Relaxed structures from a DFT study of these cases:
- a 2-atom Pd cluster on monolayer h-BN
- a single Pd adatom on monolayer h-BN
- a 3-atom Pd cluster on monolayer h-BN
- a 4-atom Pd cluster on monolayer h-BN
- a 5-atom Pd cluster on monolayer h-BN
- a 6-atom Pd cluster on monolayer h-BN

They can include metastable forms and reference structures, such as a clean host or a free molecule. Learned potentials proposed many of the starting structures, and made any amorphous part.

A slab (B25N25Pd6, net moment 2 μB), relaxed in rev-vdW-DF2:
56
Lattice="12.5465 0 0 6.2732 10.8656 0 0 0 18.5725" pbc="T T F"
N 16.31 9.417 1.642
N 11.299 0.735 1.887
N 5.024 7.231 1.868
B 15.061 8.71 1.883
B 17.549 8.688 1.881
N 13.789 9.419 1.88
B 16.32 10.854 1.89
B 5.015 0 2.044
B 12.547 0.015 1.995
N 1.257 0.728 2.042
N 6.268 0.725 2.036
N 8.781 0.723 2.014
B 1.256 2.176 2.046
B 8.784 2.181 2.044
B 11.294 2.177 1.974
N 10.038 2.9 2.008
N 12.548 2.901 2.026
B 5.021 4.343 2.036
B 7.529 4.346 2.043
B 10.038 4.347 2.036
N 3.766 5.066 2.03
N 6.275 5.067 2.016
N 8.783 5.07 2.041
N 11.293 5.072 2.046
B 3.778 6.51 1.982
B 6.275 6.515 1.964
B 8.784 6.518 2.037
B 11.291 6.519 2.041
B 13.794 6.517 2.049
N 7.529 7.241 2.009
N 10.037 7.244 2.048
N 12.545 7.244 2.016
N 15.06 7.245 2.015
B 12.543 8.694 1.974
N 6.27 9.417 2.021
N 11.289 9.417 2.027
B 13.788 10.861 1.989
B 2.509 0.001 2.067
N 3.762 0.724 2.07
B 3.764 2.173 2.07
B 6.272 2.172 2.058
N 2.51 2.899 2.069
N 5.019 2.896 2.064
N 7.528 2.897 2.059
B 2.511 4.346 2.06
B 12.547 4.348 2.05
N 13.802 5.072 2.066
B 7.533 8.686 2.051
B 10.036 8.692 2.053
N 8.781 9.417 2.071
Pd 15.442 8.086 4.174
Pd 17.888 9.301 4.182
Pd 15.633 10.824 4.194
Pd 17.045 8.006 6.325
Pd 14.841 9.416 6.329
Pd 17.133 10.619 6.352
